Relaxed structures from a DFT study of the aqueous equilibrium [Ni(C2H7NO)(H2O)4]²⁺ ⇌ [Ni(C2H6NO)(H2O)4]⁺ + H⁺; ligand, in any protonation state: ethanolamine

They can include metastable forms and fragments. Learned potentials proposed many of the starting structures.

A dissolved species (2 C, 17 H, 1 N, 1 Ni and 6 O atoms, charge +2, triplet), relaxed in B3LYP-D4 in a continuum of water:
27
pbc="F F F"
Ni -0.392 -0.479 0.833
N 0.868 -0.777 -0.808
C 0.781 0.043 -2.039
C 1.355 1.439 -1.886
O 0.581 2.223 -0.96
H 1.831 -0.756 -0.459
H 0.704 -1.754 -1.065
H -0.272 0.094 -2.352
H 1.345 -0.442 -2.853
H 1.346 1.926 -2.873
H 2.399 1.385 -1.533
O -1.59 -0.231 2.559
O 0.835 1.084 1.514
O 0.728 -1.843 1.988
O -1.635 -2.072 0.238
O -1.646 0.938 -0.084
H -1.814 -2.13 -0.715
H -2.487 0.093 2.374
H -2.203 0.563 -0.784
H 0.436 1.566 2.256
H 0.821 -2.724 1.589
H 0.776 3.164 -1.088
H -2.51 -2.042 0.659
H 0.872 1.724 0.764
H -1.709 -1.035 3.09
H -1.056 1.588 -0.531
H 1.635 -1.547 2.168

A dissolved species (2 C, 15 H, 1 N, 1 Ni and 5 O atoms, charge +2, triplet), relaxed in B3LYP-D4 in a continuum of water:
24
pbc="F F F"
Ni -0.288 0.648 -0.173
N 1.404 -0.259 0.604
C 1.329 -1.706 0.301
C -0.089 -2.192 0.525
O -0.949 -1.346 -0.271
H 1.438 -0.11 1.616
H 2.268 0.137 0.226
H 2.023 -2.293 0.922
H 1.608 -1.847 -0.753
H -0.2 -3.238 0.206
H -0.374 -2.103 1.586
O 0.429 2.608 -0.021
O -1.202 0.873 1.713
O 0.403 0.501 -2.157
O -2.063 1.421 -0.986
H -2.291 1.056 -1.856
H -1.161 0.081 2.273
H 0.51 -0.421 -2.445
H 1.394 2.701 -0.078
H -1.88 -1.495 -0.038
H -2.847 1.279 -0.431
H -0.805 1.582 2.245
H 0.073 3.205 -0.7
H 1.27 0.914 -2.306

A dissolved species (2 C, 17 H, 1 N, 1 Ni and 6 O atoms, charge +2, triplet), relaxed in B3LYP-D4 in a continuum of water:
27
pbc="F F F"
Ni 0.38 0.173 -0.957
N -0.94 -1.075 0.081
C -1.686 -0.632 1.282
C -0.831 -0.516 2.529
O 0.146 0.534 2.393
H -1.621 -1.341 -0.635
H -0.438 -1.941 0.303
H -2.168 0.331 1.059
H -2.485 -1.355 1.514
H -0.313 -1.471 2.728
H -1.489 -0.294 3.381
O 1.924 -0.098 0.439
O -1.047 0.63 -2.439
O 1.743 1.308 -2.113
O 0.987 -1.484 -2.112
O -0.212 1.911 0.066
H 0.47 0.794 3.269
H 1.492 0.061 1.313
H 2.263 -1.006 0.471
H -1.853 1.039 -2.083
H -1.354 -0.145 -2.938
H 2.447 1.724 -1.588
H 1.334 2.032 -2.615
H 1.777 -1.281 -2.64
H 1.214 -2.286 -1.614
H -0.118 1.727 1.028
H 0.378 2.659 -0.121

A dissolved species (2 C, 17 H, 1 N, 1 Ni and 6 O atoms, charge +2, triplet), relaxed in B3LYP-D4 in a continuum of water:
27
pbc="F F F"
Ni 0.449 0.193 -0.899
N -0.829 -1.145 0.074
C -1.675 -0.757 1.228
C -0.902 -0.571 2.52
O -0.008 0.555 2.435
H -1.448 -1.469 -0.674
H -0.272 -1.966 0.331
H -2.216 0.165 0.971
H -2.426 -1.54 1.421
H -0.32 -1.48 2.753
H -1.623 -0.402 3.333
O 1.924 0.05 0.59
O -0.914 0.534 -2.471
O 1.803 1.413 -1.975
O 1.303 -1.44 -1.925
O -0.335 1.887 0.067
H 0.248 0.836 3.326
H 1.432 0.185 1.435
H 2.318 -0.835 0.651
H -1.798 0.799 -2.168
H -1.062 -0.238 -3.042
H 2.444 1.874 -1.409
H 1.382 2.107 -2.507
H 0.676 -2.017 -2.391
H 1.925 -1.14 -2.609
H -0.277 1.722 1.035
H 0.201 2.679 -0.101

A dissolved species (2 C, 17 H, 1 N, 1 Ni and 6 O atoms, charge +2, triplet), relaxed in B3LYP-D4 in a continuum of water:
27
pbc="F F F"
Ni 0.98 0.346 -0.495
N -1.328 -0.917 1.963
C -2.432 -0.25 1.228
C -2.189 -0.205 -0.269
O -1.109 0.661 -0.648
H -0.33 -0.403 1.798
H -1.234 -1.897 1.672
H -2.537 0.768 1.631
H -3.369 -0.794 1.419
H -1.936 -1.201 -0.657
H -3.11 0.138 -0.764
O 1 0.491 -2.605
O 1.257 2.435 -0.462
O 0.882 0.29 1.49
O 0.723 -1.737 -0.665
O 3.076 0.111 -0.604
H -1.52 -0.926 2.971
H -1.338 1.582 -0.442
H 1.753 0.048 -3.028
H 0.21 0.114 -3.025
H 0.799 2.92 -1.168
H 0.952 2.836 0.368
H 1.632 -0.198 1.86
H 1.246 -2.149 -1.372
H 0.969 -2.21 0.146
H 3.398 -0.693 -0.165
H 3.556 0.84 -0.178

A dissolved species with 12 outer waters (2 C, 39 H, 1 N, 1 Ni and 17 O atoms, charge +2, triplet), relaxed in B3LYP-D4 in a continuum of water:
60
pbc="F F F"
Ni 0.017 0.369 -0.346
N 1.771 -0.498 0.344
C 1.735 -1.932 -0.004
C 0.37 -2.496 0.338
O -0.628 -1.674 -0.303
H 1.848 -0.377 1.357
H 2.6 -0.056 -0.058
H 2.512 -2.507 0.525
H 1.921 -2.023 -1.084
H 0.28 -3.533 -0.019
H 0.204 -2.478 1.424
O 0.827 2.32 -0.272
O -0.769 0.656 1.612
O 0.606 0.213 -2.357
O -1.819 1.072 -1.125
H -2.162 0.585 -1.923
H -0.809 -0.126 2.222
H 0.259 -0.609 -2.763
H 1.779 2.37 -0.549
H -1.512 -1.796 0.156
H -2.544 1.041 -0.458
H -0.282 1.368 2.088
H 0.309 2.929 -0.855
H 1.59 0.192 -2.491
O -3.438 0.789 1.05
H -2.566 0.917 1.491
H -4.056 1.409 1.464
O -4.605 -3.876 0.137
H -5.377 -4.02 0.707
H -4.98 -3.688 -0.738
O -1.236 -1.513 3.189
H -1.736 -1.25 3.976
H -1.913 -1.825 2.545
O 4.689 1.194 1.27
H 4.919 0.278 1.049
H 4.047 1.125 2.024
O -0.802 -2.101 -2.984
H -0.596 -2.986 -3.319
H -0.794 -2.155 -1.999
O -2.795 -0.26 -3.252
H -2.694 0.25 -4.069
H -2.141 -0.995 -3.321
O -0.968 3.589 -1.853
H -1.474 4.302 -1.436
H -1.468 2.762 -1.654
O 3.283 0.32 -2.686
H 3.745 -0.452 -2.326
H 3.458 1.05 -2.042
O -2.892 -1.933 1.019
H -3.55 -2.601 0.707
H -3.331 -1.055 1.004
O 2.909 1.176 3.337
H 2.15 1.737 3.05
H 2.519 0.316 3.559
O 0.829 2.704 2.41
H 0.881 2.797 1.427
H 0.555 3.564 2.761
O 3.468 2.321 -0.841
H 3.945 1.951 -0.047
H 3.914 3.151 -1.066

A dissolved species with 12 outer waters (2 C, 41 H, 1 N, 1 Ni and 18 O atoms, charge +2, triplet), relaxed in B3LYP-D4 in a continuum of water:
63
pbc="F F F"
Ni -0.366 0.233 -0.167
N -1.73 -0.957 0.906
C -2.554 -0.466 2.033
C -1.762 -0.239 3.307
O -0.816 0.825 3.152
H -2.362 -1.28 0.17
H -1.221 -1.797 1.203
H -3.055 0.463 1.726
H -3.341 -1.201 2.271
H -1.233 -1.166 3.593
H -2.469 0.012 4.114
O 1.094 0.2 1.373
O -1.766 0.505 -1.737
O 1.09 1.274 -1.307
O 0.319 -1.567 -1.043
O -1.073 2.025 0.729
H -0.542 1.166 4.041
H 0.564 0.347 2.196
H 1.631 -0.624 1.505
H -2.454 1.154 -1.442
H -2.273 -0.31 -2.002
H 1.611 1.932 -0.799
H 0.764 1.679 -2.142
H 1.229 -1.441 -1.403
H 0.373 -2.292 -0.363
H -1.052 1.853 1.699
H -0.521 2.841 0.581
O 1.104 -0.809 -4.585
H 0.461 -1.492 -4.296
H 0.651 0.041 -4.389
O 0.346 -3.336 0.978
H 1.199 -3.017 1.362
H 0.481 -4.274 0.777
O 2.648 -0.783 -2.293
H 2.22 -0.857 -3.182
H 2.302 0.066 -1.938
O -0.699 -2.627 -3.366
H -0.331 -2.342 -2.493
H -0.5 -3.573 -3.44
O -0.113 1.735 5.598
H 0.825 1.595 5.802
H -0.245 2.691 5.7
O 0.449 4.22 0.365
H 1.304 3.783 0.579
H 0.315 4.884 1.058
O -3.129 -1.665 -2.57
H -3.483 -2.212 -1.852
H -2.352 -2.166 -2.918
O -0.174 1.538 -3.691
H -0.548 2.265 -4.211
H -0.906 1.198 -3.12
O 4.088 -2.323 -0.553
H 3.628 -1.775 -1.233
H 4.995 -1.983 -0.521
O -3.467 2.279 -0.563
H -3.558 3.147 -0.985
H -2.697 2.362 0.045
O 2.502 2.468 0.745
H 2.144 1.631 1.127
H 3.467 2.415 0.804
O 2.609 -2.024 1.679
H 3.227 -2.127 0.905
H 3.15 -2.103 2.478

A dissolved species (2 C, 16 H, 1 N, 1 Ni and 6 O atoms, charge +1, triplet), relaxed in B3LYP-D4 in a continuum of water:
26
pbc="F F F"
Ni -0.264 -0.819 0.345
N 1.356 0.332 -0.335
C 1.16 1.499 -1.224
C 0.397 2.635 -0.552
O -0.949 2.316 -0.219
H 1.975 -0.335 -0.804
H 1.87 0.633 0.498
H 2.135 1.898 -1.552
H 0.622 1.161 -2.123
H 0.942 2.954 0.356
H 0.382 3.491 -1.245
O -1.787 -2.161 1.047
O 0.225 -2.417 -1.006
O 1.062 -1.765 1.731
O -1.581 -0.107 -1.174
O -0.924 0.572 1.643
H -2.24 -2.662 0.35
H -2.488 -1.676 1.512
H 1.114 -2.781 -0.865
H 0.21 -2.141 -1.937
H 0.594 -2.442 2.246
H 1.42 -1.152 2.394
H -1.542 0.875 -1.031
H -2.497 -0.364 -0.987
H -0.942 1.717 0.615
H -0.251 0.738 2.318

A dissolved species (2 C, 14 H, 1 N, 1 Ni and 5 O atoms, charge +1, triplet), relaxed in B3LYP-D4 in a continuum of water:
23
pbc="F F F"
Ni -0.008 -0.018 0.559
N -0.197 1.266 -1.066
C 0.539 0.6 -2.166
C 0.286 -0.905 -2.068
O 0.567 -1.376 -0.779
H -1.185 1.367 -1.311
H 0.157 2.211 -0.905
H 0.245 0.995 -3.154
H 1.611 0.805 -2.02
H -0.776 -1.095 -2.353
H 0.905 -1.416 -2.833
O -2.073 -0.599 0.405
O 0.26 -1.369 2.2
O 2.014 0.633 0.893
O -0.598 1.445 2.007
H -2.496 -0.763 1.263
H 2.306 0.5 1.81
H 0.687 -2.186 1.896
H -1.462 1.846 1.819
H -0.575 -1.659 2.601
H 2.599 0.068 0.361
H -2.13 -1.446 -0.067
H -0.675 1.095 2.909

A dissolved species (2 C, 14 H, 1 N, 1 Ni and 5 O atoms, charge +1, triplet), relaxed in B3LYP-D4 in a continuum of water:
23
pbc="F F F"
Ni 0.51 -0.5 -0.27
N -0.232 0.393 1.463
C -1.06 1.555 1.077
C -1.919 1.187 -0.116
O -1.027 0.707 -1.143
H 0.51 0.685 2.103
H -0.799 -0.288 1.976
H -0.384 2.38 0.807
H -1.705 1.899 1.901
H -2.635 0.391 0.146
H -2.473 2.064 -0.482
O 1.955 -1.637 0.805
O 1.022 -1.447 -1.948
O 1.915 1.09 -0.505
O -0.866 -2.183 -0.213
H -1.531 0.268 -1.846
H 2.557 -1.093 1.338
H 2.531 -2.118 0.188
H 0.758 -0.939 -2.728
H 2.443 0.953 -1.308
H 1.486 1.952 -0.631
H -0.629 -2.861 0.44
H -0.429 -2.457 -1.05

A dissolved species (2 C, 16 H, 1 N, 1 Ni and 6 O atoms, charge +1, triplet), relaxed in B3LYP-D4 in a continuum of water:
26
pbc="F F F"
Ni 0.729 0.438 0.214
N -0.339 -0.502 -1.333
C -1.272 -1.607 -1.024
C -2.526 -1.145 -0.293
O -2.278 -0.5 0.953
H -0.833 0.217 -1.87
H 0.388 -0.854 -1.961
H -1.601 -2.107 -1.952
H -0.731 -2.352 -0.423
H -3.087 -0.439 -0.931
H -3.169 -2.031 -0.142
O 0.153 -0.904 1.601
O 1.493 1.889 -1.169
O 2.465 -0.725 -0.264
O -0.93 1.743 0.531
O 1.825 1.549 1.683
H -1.354 -0.775 1.314
H 0.355 -0.57 2.486
H 1.793 1.526 -2.018
H 0.824 2.554 -1.401
H 2.47 -1.509 0.31
H 3.298 -0.266 -0.066
H -0.827 2.271 1.338
H -1.631 1.065 0.739
H 2.569 2.047 1.308
H 2.217 0.986 2.37

A dissolved species (2 C, 12 H, 1 N, 1 Ni and 4 O atoms, charge +1, triplet), relaxed in B3LYP-D4 in a continuum of water:
20
pbc="F F F"
Ni 0.128 0.061 -0.664
N 0.554 -0.315 1.33
C -0.704 -0.869 1.883
C -1.868 -0.101 1.258
O -1.714 -0.024 -0.138
H 0.791 0.565 1.797
H 1.341 -0.947 1.49
H -0.758 -1.928 1.584
H -0.727 -0.819 2.984
H -1.906 0.917 1.706
H -2.817 -0.602 1.529
O 1.896 -0.806 -1.438
O -0.454 0.313 -2.676
O 1.095 1.908 -0.716
H 2.698 -0.381 -1.092
H -1.379 0.066 -2.834
H 0.872 2.428 -1.505
H 0.887 2.484 0.038
H 1.997 -1.747 -1.221
H 0.066 -0.203 -3.314

A dissolved species (2 C, 16 H, 1 N, 1 Ni and 6 O atoms, charge +1, triplet), relaxed in B3LYP-D4 in a continuum of water:
26
pbc="F F F"
Ni 0.513 -0.55 0.864
N -1.986 1.175 -1.031
C -0.853 1.755 -1.778
C 0.348 0.809 -1.859
O 1.037 0.63 -0.658
H -2.754 1.848 -0.978
H -2.358 0.367 -1.537
H -1.154 2.027 -2.806
H -0.546 2.683 -1.268
H -0.008 -0.156 -2.288
H 1.032 1.235 -2.623
O 0.394 -1.828 2.557
O -0.467 -2.054 -0.257
O -1.314 0.282 1.325
O 1.504 0.834 2.139
O 2.433 -1.343 0.246
H -0.465 -1.752 3.004
H 0.477 -2.77 2.334
H -1.421 -2.086 -0.078
H -0.396 -1.93 -1.217
H -1.623 0.695 0.41
H -1.217 1.025 1.939
H 1.905 1.516 1.576
H 2.242 0.453 2.643
H 2.376 -2.205 -0.196
H 2.303 -0.662 -0.465

A dissolved species with 12 outer waters (2 C, 40 H, 1 N, 1 Ni and 18 O atoms, charge +1, triplet), relaxed in B3LYP-D4 in a continuum of water:
62
pbc="F F F"
Ni 0.439 -0.482 -1.041
N 1.888 0.811 -1.917
C 1.557 1.937 -2.816
C 0.832 3.062 -2.095
O -0.447 2.674 -1.598
H 2.502 0.166 -2.418
H 2.451 1.166 -1.139
H 2.475 2.359 -3.26
H 0.937 1.554 -3.64
H 1.455 3.44 -1.264
H 0.675 3.891 -2.802
O -0.823 -2.006 -0.243
O 0.99 -1.997 -2.457
O 2.051 -1.147 0.213
O -1.14 0.141 -2.347
O -0.118 0.935 0.339
H -0.357 -2.443 0.504
H -1.725 -1.827 0.111
H 1.963 -2.137 -2.436
H 0.755 -1.703 -3.367
H 1.704 -1.766 0.903
H 2.381 -0.354 0.713
H -1.044 1.121 -2.343
H -2.046 -0.004 -1.952
H -0.32 2.073 -0.795
H 0.69 1.308 0.725
O 0.655 -2.637 1.976
H 0.205 -1.889 2.439
H 0.842 -3.341 2.638
O -0.199 -0.923 -4.703
H 0.31 -0.232 -5.154
H -0.662 -0.457 -3.968
O -3.29 0.123 2.755
H -3.195 0.887 2.132
H -3.954 0.379 3.412
O -3.551 0.075 -1.184
H -3.636 -0.716 -0.611
H -3.312 0.782 -0.535
O 1.233 -4.672 3.751
H 0.501 -4.901 4.346
H 1.967 -4.449 4.346
O -3.364 -1.815 0.828
H -3.444 -1.221 1.613
H -3.787 -2.652 1.068
O -2.624 1.811 0.76
H -2.64 2.746 0.46
H -1.672 1.528 0.664
O 2.746 1.118 1.505
H 2.427 1.05 2.441
H 3.682 1.36 1.561
O 3.666 -2.143 -1.766
H 3.24 -1.836 -0.931
H 4.025 -3.02 -1.565
O 1.583 0.872 3.961
H 2 0.217 4.539
H 0.764 0.431 3.616
O -0.519 -0.3 2.712
H -0.425 0.119 1.808
H -1.47 -0.206 2.931
O -2.331 4.302 -0.498
H -1.583 3.841 -0.955
H -1.913 4.997 0.032

A dissolved species with 12 outer waters (2 C, 38 H, 1 N, 1 Ni and 17 O atoms, charge +1, triplet), relaxed in B3LYP-D4 in a continuum of water:
59
pbc="F F F"
Ni 0.483 -0.213 -0.39
N 0.319 1.07 -2.021
C 1.171 0.497 -3.082
C 0.951 -1.012 -3.112
O 1.106 -1.562 -1.819
H -0.653 1.123 -2.335
H 0.604 2.024 -1.803
H 0.958 0.942 -4.068
H 2.218 0.716 -2.828
H -0.069 -1.218 -3.494
H 1.662 -1.47 -3.824
O -1.56 -0.91 -0.541
O 0.722 -1.555 1.252
O 2.513 0.453 -0.033
O -0.081 1.239 1.008
H -1.843 -1.126 0.384
H 2.648 0.403 0.944
H 1.229 -2.387 1.062
H -0.718 1.895 0.624
H -0.16 -1.801 1.617
H 3.105 -0.236 -0.414
H -1.478 -1.796 -0.978
H -0.498 0.954 1.851
O -2.889 1.135 -1.779
H -3.853 1.038 -1.774
H -2.535 0.327 -1.333
O -3.704 -3.425 3.044
H -4.357 -3.7 2.381
H -3.289 -4.254 3.333
O -1.818 3.011 -0.081
H -2.233 2.437 -0.769
H -1.148 3.586 -0.528
O 0.226 4.535 -1.085
H 1.071 4.04 -0.952
H 0.197 4.732 -2.033
O -0.805 -3.295 -1.639
H -0.643 -3.908 -0.907
H 0.032 -2.724 -1.699
O 3.507 -1.889 -1.072
H 4.11 -2.093 -1.802
H 2.562 -1.801 -1.476
O -1.883 -1.611 2.045
H -1.899 -0.811 2.618
H -2.533 -2.256 2.409
O -3.061 2.859 2.365
H -3.008 3.698 2.846
H -2.62 3.026 1.498
O -1.581 0.786 3.302
H -2.151 1.568 3.078
H -1.223 0.95 4.187
O 2.507 -0.03 2.675
H 2.069 0.683 3.163
H 1.776 -0.617 2.369
O 2.331 -3.647 0.657
H 2.916 -3.124 0.056
H 2.89 -3.893 1.41
O 2.583 3.157 -0.661
H 2.595 2.187 -0.483
H 3.235 3.292 -1.365
